Relaxed surfaces of Sc5SiSe4 (I4/m)

Miller indices refer to the conventional cell with roughly a = 8.7 Å, c = 5.4 Å. A slab's termination, or an adsorbate's site, needn't be the most stable one. Unless it was free, the lattice is the bulk crystal's, which may come from another functional.

A (001) slab (20 Sc, 16 Se and 4 Si atoms), relaxed in r2SCAN:
40
Lattice="8.6688 0 0 0 8.6688 0 0 0 23.0744" pbc="T T F"
Se 6.061 0.841 7.307
Se 0.841 2.608 7.307
Si 4.334 4.334 7.323
Se 7.827 6.061 7.307
Se 2.608 7.827 7.307
Sc 3.505 1.85 7.627
Sc 6.819 3.505 7.627
Sc 1.85 5.164 7.627
Sc 5.164 6.819 7.627
Sc 0 0 7.721
Sc 6.189 0.83 10.135
Sc 0.83 2.48 10.135
Sc 7.839 6.189 10.135
Sc 2.48 7.839 10.135
Se 3.505 1.714 10.222
Se 6.955 3.505 10.222
Sc 4.334 4.334 10.158
Se 1.714 5.163 10.222
Se 5.163 6.955 10.222
Si 0 0 10.259
Si 4.334 4.334 12.815
Sc 0 0 12.916
Se 6.049 0.829 12.853
Sc 3.504 1.854 12.939
Se 0.829 2.62 12.853
Sc 6.815 3.504 12.939
Sc 1.854 5.165 12.939
Se 7.84 6.049 12.853
Sc 5.165 6.815 12.939
Se 2.62 7.84 12.853
Sc 6.184 0.83 15.447
Sc 0.83 2.484 15.447
Sc 4.334 4.334 15.353
Sc 7.839 6.184 15.447
Sc 2.484 7.839 15.447
Si 0 0 15.751
Se 3.493 1.727 15.767
Se 6.942 3.493 15.767
Se 1.727 5.176 15.767
Se 5.176 6.942 15.767

A (001) slab with Sc4Se8 beyond the crystal's formula (44 Sc, 40 Se and 8 Si atoms), relaxed in r2SCAN:
92
Lattice="12.2596 0 0 0 12.2596 0 0 0 25.7993" pbc="T T F"
Se 3.681 5.02 7.312
Se 5.018 8.661 7.346
Se 1.367 9.748 7.342
Si 6.131 0.018 7.375
Se 2.462 1.152 7.371
Se 10.977 2.274 7.365
Se 7.238 3.627 7.374
Se 8.436 7.454 7.372
Se 9.791 11.075 7.402
Sc 8.529 1.214 7.58
Sc 4.878 2.363 7.583
Sc 7.411 9.932 7.61
Sc 3.774 11.104 7.617
Sc 12.239 12.23 7.65
Sc 6.18 6.117 7.66
Sc 2.78 7.503 7.652
Sc 11.114 2.385 10.002
Sc 8.531 7.291 10.009
Sc 2.313 1.221 10.127
Se 1.238 3.724 10.116
Sc 7.33 3.809 10.112
Se 9.831 4.882 10.098
Sc 3.746 4.977 10.093
Se 11.033 8.531 10.129
Sc 1.157 9.869 10.119
Sc 9.94 11.009 10.146
Sc 6.123 0.013 10.196
Se 8.591 1.251 10.203
Se 4.857 2.465 10.195
Si 6.134 6.139 10.233
Se 2.404 7.372 10.209
Sc 4.937 8.48 10.189
Se 7.393 9.812 10.222
Se 3.674 11.01 10.228
Si -0.001 12.246 10.219
Sc 12.209 6.1 10.386
Sc 0 0 12.9
Si 6.13 0 12.9
Sc 8.468 1.166 12.891
Se 2.441 1.265 12.89
Sc 4.956 2.346 12.893
Se 11.004 2.449 12.87
Se 7.389 3.681 12.861
Sc 1.18 3.782 12.893
Se 3.677 4.876 12.917
Sc 9.903 4.945 12.874
Si 0 6.13 12.9
Sc 6.13 6.13 12.9
Sc 2.356 7.314 12.925
Se 8.583 7.383 12.882
Sc 11.08 8.477 12.906
Se 4.871 8.579 12.938
Se 1.255 9.81 12.929
Sc 7.304 9.914 12.907
Se 9.818 10.995 12.909
Sc 3.792 11.094 12.908
Sc 0.051 6.16 15.414
Si 0.001 0.014 15.581
Se 8.586 1.25 15.572
Se 4.866 2.447 15.577
Sc 7.322 3.779 15.61
Se 9.856 4.887 15.59
Si 6.125 6.12 15.566
Se 7.403 9.794 15.604
Se 3.669 11.008 15.597
Sc 6.136 12.246 15.603
Sc 2.319 1.25 15.653
Sc 11.103 2.39 15.68
Se 1.226 3.729 15.67
Sc 8.514 7.283 15.706
Se 2.429 7.378 15.701
Sc 4.929 8.451 15.688
Se 11.022 8.536 15.684
Sc 9.947 11.038 15.672
Sc 3.728 4.969 15.79
Sc 1.146 9.874 15.797
Sc 0.021 0.03 18.15
Sc 9.479 4.756 18.147
Sc 6.08 6.142 18.139
Sc 8.486 1.155 18.183
Sc 4.849 2.327 18.189
Sc 7.382 9.897 18.216
Sc 3.731 11.046 18.219
Se 2.468 1.185 18.397
Se 3.824 4.805 18.427
Se 5.021 8.632 18.426
Se 1.283 9.985 18.435
Se 9.797 11.107 18.428
Si 6.129 12.241 18.424
Se 10.893 2.512 18.458
Se 7.241 3.598 18.453
Se 8.579 7.239 18.487

A (001) slab with Sc2Se8 beyond the crystal's formula (42 Sc, 40 Se and 8 Si atoms), relaxed in r2SCAN:
90
Lattice="12.2596 0 0 0 12.2596 0 0 0 25.7993" pbc="T T F"
Se 2.308 1.297 7.39
Se 11.08 2.499 7.417
Se 7.427 3.822 7.39
Se 3.631 4.951 7.417
Si 0 6.13 7.42
Se 8.629 7.309 7.417
Se 4.832 8.437 7.39
Se 1.179 9.76 7.417
Se 9.952 10.962 7.39
Sc 0 0 7.622
Sc 1.209 3.736 7.581
Sc 9.866 4.921 7.581
Sc 6.13 6.13 7.622
Sc 2.394 7.339 7.581
Sc 11.05 8.524 7.581
Sc 2.416 1.155 9.997
Sc 7.284 3.714 9.997
Sc 4.975 8.546 9.997
Sc 9.844 11.105 9.997
Se 8.54 1.236 10.126
Sc 11.019 2.33 10.142
Se 4.893 2.41 10.126
Sc 3.799 4.89 10.142
Sc 8.46 7.37 10.142
Se 7.366 9.85 10.126
Sc 1.24 9.929 10.142
Se 3.72 11.023 10.126
Si 0 0 10.224
Se 1.249 3.664 10.213
Se 9.793 4.881 10.213
Sc 0 6.13 10.187
Si 6.13 6.13 10.224
Se 2.466 7.378 10.213
Se 11.011 8.596 10.213
Sc 6.13 0 10.368
Sc 0 0 12.9
Si 6.13 0 12.9
Sc 8.475 1.178 12.9
Se 2.453 1.253 12.9
Sc 4.952 2.345 12.9
Se 10.999 2.439 12.9
Se 7.383 3.676 12.9
Sc 1.18 3.791 12.9
Se 3.69 4.87 12.9
Sc 9.921 4.95 12.9
Si 0 6.13 12.9
Sc 6.13 6.13 12.9
Sc 2.339 7.31 12.9
Se 8.569 7.39 12.9
Sc 11.08 8.469 12.9
Se 4.876 8.583 12.9
Se 1.26 9.82 12.9
Sc 7.308 9.914 12.9
Se 9.806 11.006 12.9
Sc 3.785 11.081 12.9
Sc 6.13 0 15.432
Si 0 0 15.575
Se 1.249 3.664 15.586
Se 9.793 4.881 15.586
Sc 0 6.13 15.612
Si 6.13 6.13 15.575
Se 2.466 7.378 15.586
Se 11.011 8.596 15.586
Se 8.54 1.236 15.673
Sc 11.019 2.33 15.657
Se 4.893 2.41 15.673
Sc 3.799 4.89 15.657
Sc 8.46 7.37 15.657
Se 7.366 9.85 15.673
Sc 1.24 9.929 15.657
Se 3.72 11.023 15.673
Sc 2.416 1.155 15.802
Sc 7.284 3.714 15.802
Sc 4.975 8.546 15.802
Sc 9.844 11.105 15.802
Sc 0 0 18.178
Sc 1.209 3.736 18.218
Sc 9.866 4.921 18.218
Sc 6.13 6.13 18.178
Sc 2.394 7.339 18.218
Sc 11.05 8.524 18.218
Se 2.308 1.297 18.409
Se 11.08 2.499 18.382
Se 7.427 3.822 18.409
Se 3.631 4.951 18.382
Si 0 6.13 18.379
Se 8.629 7.309 18.382
Se 4.832 8.437 18.409
Se 1.179 9.76 18.382
Se 9.952 10.962 18.409

A (001) slab with Sc6Se8 beyond the crystal's formula (46 Sc, 40 Se and 8 Si atoms), relaxed in r2SCAN:
94
Lattice="8.6688 0 0 0 17.3376 0 0 0 25.7993" pbc="T T F"
Se 1.225 11.351 7.239
Se 0.839 2.589 7.336
Si 4.318 4.311 7.323
Se 7.831 6.068 7.318
Se 2.56 7.668 7.284
Se 6.038 9.446 7.284
Se 2.512 16.462 7.306
Se 6.066 0.951 7.385
Se 7.726 14.826 7.394
Sc 3.518 1.801 7.598
Sc 6.815 3.52 7.613
Sc 1.816 5.103 7.634
Sc 5.186 6.797 7.605
Sc 3.486 10.023 7.644
Sc 1.422 14.06 7.588
Sc 8.607 0.003 7.686
Sc 8.663 8.695 7.664
Sc 0.828 11.165 10.04
Sc 6.153 0.785 10.142
Sc 4.332 4.329 10.132
Sc 7.849 6.213 10.131
Sc 2.487 7.859 10.116
Sc 6.206 9.529 10.057
Se 6.936 12.167 10.115
Sc 7.786 14.842 10.106
Se 5.147 15.593 10.139
Sc 2.492 16.496 10.096
Se 3.491 1.709 10.203
Sc 0.821 2.477 10.167
Se 6.955 3.501 10.219
Se 1.707 5.165 10.23
Se 5.174 6.959 10.213
Si 0.007 8.687 10.217
Se 3.529 10.421 10.207
Se 1.752 13.822 10.166
Si 8.658 17.333 10.244
Sc 4.405 13.033 10.456
Si 4.328 4.332 12.8
Sc 0 0 12.9
Se 6.045 0.845 12.907
Sc 3.493 1.828 12.908
Se 0.841 2.627 12.92
Sc 6.833 3.504 12.91
Sc 1.831 5.184 12.921
Se 7.821 6.045 12.937
Sc 5.16 6.839 12.902
Se 2.621 7.826 12.922
Sc 0 8.669 12.9
Se 6.048 9.512 12.877
Sc 3.509 10.498 12.897
Se 0.848 11.293 12.862
Sc 6.838 12.154 12.878
Sc 1.836 13.833 12.889
Se 7.828 14.711 12.88
Sc 5.176 15.51 12.891
Se 2.624 16.493 12.893
Si 4.341 13.005 12.999
Sc 4.264 4.304 15.343
Si 0.011 0.004 15.556
Se 6.917 3.516 15.633
Se 5.14 6.916 15.592
Si 8.662 8.651 15.582
Se 3.494 10.379 15.587
Se 6.962 12.173 15.569
Se 1.714 13.837 15.581
Sc 7.848 14.861 15.632
Se 5.178 15.629 15.597
Sc 6.177 0.841 15.703
Se 3.522 1.745 15.66
Sc 0.883 2.496 15.694
Se 1.733 5.17 15.684
Sc 2.463 7.809 15.742
Sc 6.182 9.479 15.684
Sc 0.82 11.125 15.668
Sc 4.337 13.009 15.667
Sc 2.516 16.553 15.658
Sc 7.841 6.173 15.759
Sc 0.006 8.642 18.135
Sc 0.062 17.334 18.114
Sc 7.247 3.278 18.212
Sc 5.183 7.315 18.155
Sc 3.483 10.541 18.194
Sc 6.853 12.235 18.165
Sc 1.854 13.818 18.186
Sc 5.151 15.536 18.201
Se 0.943 2.511 18.405
Se 2.603 16.386 18.414
Se 6.157 0.876 18.493
Se 2.631 7.892 18.515
Se 6.109 9.669 18.515
Se 0.838 11.27 18.481
Si 4.351 13.026 18.476
Se 7.83 14.748 18.463
Se 7.444 5.987 18.56

A (001) slab with Sc4Se6 beyond the crystal's formula (44 Sc, 38 Se and 8 Si atoms), relaxed in r2SCAN:
90
Lattice="8.6688 0 0 0 17.3376 0 0 0 28.5241" pbc="T T F"
Se 6.414 0.968 7.314
Se 2.609 16.408 7.32
Se 7.375 14.647 7.354
Sc 5.202 16.101 7.589
Sc 8.653 16.88 7.608
Se 1.731 5.191 10.04
Se 5.171 6.954 10.044
Sc 2.499 16.493 10.026
Sc 6.228 0.938 10.055
Se 3.487 1.782 10.07
Se 6.975 3.574 10.056
Si 8.666 8.674 10.059
Se 3.482 10.375 10.071
Se 6.911 12.1 10.139
Se 1.732 13.779 10.124
Sc 7.826 14.777 10.074
Se 5.154 15.611 10.179
Si 0.02 17.334 10.155
Sc 0.855 2.524 10.337
Sc 4.343 4.351 10.434
Sc 7.842 6.201 10.36
Sc 2.473 7.842 10.363
Sc 6.183 9.481 10.375
Sc 0.813 11.153 10.375
Sc 4.307 12.938 10.472
Se 6.056 0.837 12.828
Sc 3.529 1.856 12.831
Sc 6.816 3.509 12.84
Se 2.625 16.494 12.845
Se 0.839 2.616 12.923
Sc 1.857 5.168 12.864
Sc 5.164 6.815 12.865
Sc 8.663 8.667 12.894
Sc 3.496 10.517 12.892
Sc 6.816 12.174 12.937
Sc 1.845 13.828 12.905
Se 7.821 14.707 12.851
Sc 5.144 15.492 12.937
Sc 0.011 17.317 12.858
Si 4.337 4.339 12.974
Se 7.841 6.052 12.952
Se 2.618 7.84 12.953
Se 6.042 9.498 12.971
Se 0.826 11.289 12.979
Si 4.331 13.004 13.009
Si 0.004 -0.001 15.515
Se 3.509 1.714 15.545
Si 8.666 8.665 15.55
Sc 6.187 0.829 15.587
Sc 0.838 2.486 15.632
Se 6.961 3.505 15.553
Sc 4.34 4.336 15.63
Se 1.717 5.164 15.571
Se 5.162 6.951 15.572
Se 3.496 10.387 15.601
Sc 7.859 14.849 15.587
Sc 2.489 16.512 15.619
Sc 7.839 6.188 15.659
Sc 2.478 7.835 15.66
Sc 6.188 9.494 15.684
Sc 0.805 11.147 15.693
Se 6.947 12.166 15.696
Sc 4.323 13.023 15.666
Se 1.71 13.847 15.679
Se 5.183 15.634 15.673
Sc 0.027 0.065 18.052
Sc 3.521 1.85 18.149
Sc 6.82 3.522 18.149
Sc 8.661 8.652 18.09
Sc 1.861 5.161 18.161
Sc 5.161 6.802 18.164
Sc 3.48 10.479 18.187
Se 7.85 14.73 18.345
Se 6.092 0.903 18.385
Si 4.315 13.007 18.369
Se 2.602 16.562 18.4
Se 0.852 2.628 18.453
Si 4.337 4.33 18.465
Se 7.833 6.049 18.48
Se 2.603 7.812 18.484
Se 6.028 9.429 18.468
Se 0.847 11.222 18.454
Sc 6.776 12.065 18.469
Sc 1.835 13.848 18.498
Sc 5.177 15.564 18.45
Sc 4.351 13.461 20.916
Sc 7.802 14.24 20.935
Se 6.589 12.036 21.21
Se 1.726 13.933 21.204
Se 5.628 15.694 21.17

A (001) slab with Sc3Se4Si beyond the crystal's formula (38 Sc, 32 Se and 8 Si atoms), relaxed in r2SCAN:
78
Lattice="8.6688 0 0 0 17.3376 0 0 0 23.0744" pbc="T T F"
Se 6.078 0.827 7.327
Se 0.858 2.577 7.325
Se 7.925 6.006 7.332
Se 2.522 7.875 7.338
Se 0.846 11.291 7.34
Si 4.324 13.015 7.343
Se 7.827 14.741 7.347
Se 2.614 16.481 7.332
Si 4.336 4.293 7.354
Se 6.087 9.632 7.352
Sc 3.515 1.844 7.617
Sc 6.808 3.529 7.589
Sc 1.881 5.192 7.58
Sc 3.528 10.486 7.606
Sc 6.825 12.199 7.637
Sc 8.632 8.636 7.676
Sc 1.834 13.841 7.658
Sc 5.17 15.494 7.659
Sc 0.011 17.319 7.74
Sc 6.191 0.814 10.144
Sc 0.833 2.48 10.128
Sc 4.345 4.377 10.098
Sc 7.794 6.184 10.068
Se 5.174 6.962 10.126
Sc 2.525 7.834 10.075
Sc 6.152 9.457 10.096
Sc 0.816 11.162 10.142
Sc 2.473 16.495 10.146
Se 3.503 1.707 10.222
Se 6.954 3.491 10.197
Se 1.708 5.174 10.194
Si 0 8.664 10.235
Se 3.493 10.399 10.209
Se 6.948 12.165 10.247
Sc 4.345 13.014 10.158
Sc 7.844 14.851 10.192
Si 0.002 -0.002 10.293
Se 1.716 13.831 10.261
Se 5.17 15.622 10.264
Si 4.333 4.336 12.782
Se 7.833 6.05 12.81
Se 2.619 7.841 12.813
Se 6.055 9.507 12.828
Si 4.334 13.008 12.839
Se 6.049 0.844 12.877
Sc 3.501 1.855 12.947
Se 0.831 2.627 12.852
Sc 6.812 3.52 12.93
Sc 1.861 5.177 12.929
Sc 5.159 6.821 12.882
Sc 8.658 8.658 12.917
Sc 3.518 10.51 12.933
Se 0.841 11.273 12.866
Se 7.829 14.71 12.949
Se 2.626 16.498 12.88
Sc 6.851 12.215 12.978
Sc 1.809 13.838 13
Sc 5.209 15.488 13.007
Sc 8.659 17.295 12.977
Sc 4.324 4.353 15.334
Sc 7.833 6.178 15.415
Sc 2.5 7.831 15.416
Sc 6.179 9.474 15.438
Sc 4.371 13.036 15.398
Sc 6.195 0.805 15.486
Sc 0.819 2.49 15.458
Sc 0.806 11.186 15.468
Sc 2.453 16.48 15.494
Si 8.667 0.042 15.72
Se 3.477 1.757 15.75
Se 6.925 3.508 15.748
Se 1.721 5.191 15.743
Se 5.176 6.931 15.727
Si 0.01 8.657 15.732
Se 3.489 10.381 15.735
Se 6.916 12.04 15.723
Se 1.812 13.797 15.737
Se 5.078 15.666 15.743

A (001) slab with Sc4Se6 beyond the crystal's formula (44 Sc, 38 Se and 8 Si atoms), relaxed in r2SCAN:
90
Lattice="8.6688 0 0 0 17.3376 0 0 0 25.7993" pbc="T T F"
Se 0.849 2.715 7.335
Si 4.327 4.311 7.333
Se 7.823 6.06 7.336
Se 2.567 7.635 7.304
Se 5.992 9.436 7.303
Se 1.078 11.097 7.279
Se 2.446 16.663 7.305
Se 6.115 0.915 7.362
Sc 3.54 1.794 7.596
Sc 6.813 3.532 7.631
Sc 5.188 6.789 7.626
Sc 3.399 9.997 7.625
Sc 0.055 0.299 7.676
Sc 1.842 5.137 7.674
Sc 8.637 8.674 7.662
Sc 0.811 11.184 9.976
Sc 2.492 16.462 9.983
Sc 6.162 0.784 10.139
Sc 4.343 4.328 10.147
Sc 2.484 7.82 10.147
Sc 6.2 9.531 10.07
Se 6.916 12.209 10.054
Se 1.731 13.836 10.095
Se 5.197 15.58 10.095
Se 3.497 1.695 10.209
Sc 0.818 2.496 10.165
Se 6.951 3.497 10.236
Sc 7.837 6.19 10.164
Se 5.174 6.962 10.229
Si 0.001 8.679 10.223
Se 3.511 10.425 10.182
Si 8.663 17.311 10.213
Se 1.71 5.162 10.263
Sc 7.841 14.811 10.353
Sc 4.34 13.062 10.458
Si 4.331 4.334 12.804
Se 0.838 11.293 12.832
Sc 0 0 12.9
Se 6.049 0.837 12.938
Sc 3.525 1.84 12.921
Se 0.837 2.613 12.861
Sc 6.82 3.51 12.933
Sc 1.843 5.178 12.942
Sc 5.168 6.829 12.911
Se 2.625 7.826 12.936
Sc 0 8.669 12.9
Se 6.044 9.512 12.863
Sc 3.501 10.509 12.888
Sc 6.826 12.16 12.857
Sc 1.849 13.827 12.866
Se 7.831 14.724 12.938
Sc 5.143 15.498 12.878
Se 2.62 16.5 12.862
Se 7.831 6.044 12.968
Si 4.338 13.004 12.995
Sc 4.329 4.276 15.342
Sc 0.827 2.527 15.447
Se 6.959 12.175 15.537
Si 0.006 0.027 15.587
Se 5.158 6.912 15.617
Si 8.668 8.659 15.576
Se 3.494 10.376 15.57
Sc 0.832 11.148 15.635
Se 1.718 13.84 15.563
Sc 7.851 14.842 15.635
Se 5.172 15.643 15.59
Se 3.471 1.758 15.704
Se 6.937 3.501 15.704
Se 1.753 5.129 15.745
Sc 2.469 7.807 15.729
Sc 6.185 9.518 15.652
Sc 4.325 13.01 15.652
Sc 2.507 16.554 15.66
Sc 6.177 0.875 15.816
Sc 7.858 6.154 15.823
Sc 0.032 8.663 18.137
Sc 6.827 12.2 18.125
Sc 8.614 17.039 18.123
Sc 5.27 7.34 18.174
Sc 3.481 10.548 18.173
Sc 1.856 13.805 18.168
Sc 5.128 15.544 18.203
Se 2.554 16.422 18.437
Se 6.223 0.675 18.494
Se 7.591 6.24 18.521
Se 2.677 7.901 18.496
Se 6.102 9.703 18.496
Se 0.846 11.277 18.464
Si 4.342 13.027 18.466
Se 7.819 14.623 18.464

A (001) slab with Se2 beyond the crystal's formula (40 Sc, 34 Se and 8 Si atoms), relaxed in r2SCAN:
82
Lattice="8.6688 0 0 0 17.3376 0 0 0 28.5241" pbc="T T F"
Se 0.533 7.554 8.233
Se 5.164 6.96 10.047
Se 3.412 10.425 9.974
Se 6.903 12.218 10.009
Se 1.722 13.906 10.009
Se 5.169 15.636 10.037
Si 0.003 0.007 10.064
Se 3.514 1.733 10.073
Se 6.969 3.507 10.062
Si 8.559 8.85 10.083
Se 1.785 5.069 10.196
Sc 7.902 6.213 10.2
Sc 2.41 7.806 10.168
Sc 6.197 0.837 10.369
Sc 0.843 2.472 10.397
Sc 6.036 9.593 10.36
Sc 0.807 11.313 10.359
Sc 4.312 13.023 10.426
Sc 7.818 14.869 10.355
Sc 2.491 16.529 10.365
Sc 4.37 4.331 10.491
Se 2.625 7.828 12.85
Sc 8.667 8.633 12.82
Sc 3.504 10.53 12.809
Sc 6.795 12.173 12.838
Sc 1.836 13.827 12.845
Sc 0.006 0.001 12.906
Sc 3.524 1.845 12.9
Sc 6.848 3.503 12.895
Sc 1.875 5.147 12.926
Se 7.842 6.039 12.882
Sc 5.167 6.812 12.883
Se 6.037 9.491 12.939
Se 0.812 11.281 12.935
Se 7.834 14.719 12.949
Sc 5.164 15.479 12.86
Se 6.062 0.825 12.965
Se 0.853 2.61 12.995
Si 4.36 4.328 13.03
Si 4.319 13.011 12.964
Se 2.623 16.503 12.958
Si 8.644 8.675 15.494
Se 3.482 10.394 15.529
Se 3.522 1.723 15.589
Se 6.966 3.512 15.585
Sc 7.836 6.191 15.641
Se 5.161 6.965 15.642
Sc 2.46 7.856 15.598
Sc 6.155 9.5 15.629
Sc 0.81 11.158 15.624
Se 6.942 12.178 15.559
Sc 4.328 13.002 15.618
Se 1.712 13.837 15.566
Se 5.169 15.622 15.575
Si 0.015 17.33 15.56
Sc 6.208 0.83 15.686
Sc 0.83 2.474 15.715
Sc 4.336 4.37 15.704
Se 1.71 5.175 15.674
Sc 7.839 14.861 15.665
Sc 2.498 16.514 15.679
Sc 8.633 8.672 18.034
Sc 3.491 10.531 18.127
Sc 0.022 17.318 18.098
Sc 3.528 1.69 18.165
Sc 6.967 3.411 18.164
Sc 6.806 12.166 18.155
Sc 1.843 13.812 18.159
Sc 5.186 15.472 18.169
Sc 5.102 6.791 18.324
Se 2.549 7.934 18.328
Si 4.444 4.153 18.441
Sc 1.924 5.197 18.356
Se 6.1 0.785 18.516
Se 0.922 2.578 18.55
Se 7.84 6.043 18.477
Se 6.034 9.496 18.462
Se 0.82 11.271 18.451
Si 4.332 12.996 18.46
Se 7.834 14.705 18.487
Se 2.612 16.435 18.515
Se 3.802 5.45 20.291
